LiSr2CuO4 (P4/mmm)

This crystal was derived from LiSr2AgO4 (P4/mmm; itself a constructed crystal) by replacing Ag by Cu.

We optimised the atoms and lattice with plane-wave PBEsol in Quantum ESPRESSO, keeping the symmetry. We then ran G0W0@LDA (ABINIT) on the result. For comparison we relaxed it with the machine-learned potential SevenNet-l3i5.

Computing times, on virtual CPUs of a shared Intel Xeon server
Method | k-points | One run
PBEsol (Quantum ESPRESSO) | 5×5×8 | 3 min on 1 CPU
r2SCAN (VASP) | 5×5×8 | not given
HSE06 (VASP) | 3×3×5 | not given
B3PW91 (VASP) | 3×3×5 | not given
G0W0@LDA (ABINIT) | 2×2×4 | not given
evGW@r2SCAN (VASP) | 2×2×4 | not given
RPA@r2SCAN (VASP) | n/a | not given
SevenNet-l3i5 | n/a | under 1 s on 1 CPU
PBEsol+DMFT (w2dynamics) | 14×8×8 | not given
One run is the wall time to compute the 8-atom cell from scratch, at fixed geometry with those k-points, plus any analysis of its bands, orbitals and charges, which differs between methods. Semilocal runs correct the energies, forces and stresses of HSE06 (VASP) and B3PW91 (VASP) for a coarse k-mesh, and a single run's time leaves them out. The RPA's time for a cell covers about twenty starts of its program, on the primitive cell and several k-meshes, which count as one run. DMFT's k-points and times are for primitive cells, which can have fewer atoms, and one run covers its bands and all the iterations of its loop.

The G0W0@LDA gap is rough, as its k-mesh is coarse.

{"space_group": "P4/mmm (No. 123)", "abc_angstrom": [5.503, 5.503, 3.396], "angles": [90, 90, 90], "sites": [["Li", "1a", 0, 0, 0], ["O", "4j", 0.2613, 0.2613, 0], ["Sr", "2e", 0, 0.5, 0.5], ["Cu", "1c", 0.5, 0.5, 0]]}

Sr has 8 O at 2.58 Å; Li has 4 O at 2.03 Å; Cu has 4 O at 1.86 Å.

At 0 K, PBEsol finds no imaginary vibration at the zone centre. The RPA's numerical error is about 5 meV per atom in a crystal with a clear gap and 15 in one without, or at times three times that, so it doesn't resolve smaller differences. In RPA@r2SCAN (VASP), at the PBEsol geometry and so with some strain energy, this crystal's formation energy from the elements is −2.163 eV/atom.

Property | Method and value
Band gap (eV) | PBEsol gives 0.30, G0W0@LDA gives 1.91
Formation energy (eV/atom) | PBEsol gives −2.034, SevenNet-l3i5 gives −1.954
Volume per atom (Å³) | PBEsol gives 12.86, SevenNet-l3i5 gives 13.48
Bulk modulus (GPa) | PBEsol gives 102, SevenNet-l3i5 gives 81
Harmonic-mean electron mass (m_e) | PBEsol gives 1.275
Harmonic-mean hole mass (m_e) | PBEsol gives 0.98

In PBEsol the gap is indirect; the valence edge is mainly O p; the conduction edge is mainly Cu d and O p. In VASP, PBEsol gives a band gap of 0.16 eV. evGW@r2SCAN tends to overestimate gaps. The self-consistent evGW@r2SCAN in the program VASP gives a band gap of 2.99 eV. Dynamical mean-field theory (PBEsol+DMFT in w2dynamics; U = 9.4 eV and J = 0.98 eV on Cu d; a static U of 8 eV on O p) describes the paramagnet at 600 K. Such results depend on U and J, and a gap is typically 0.6 eV off. The paramagnet is an insulator, whose states are 5% Cu d just below the gap and 32% just above. It has a gap of about 1.5 eV and no large unscreened d moment.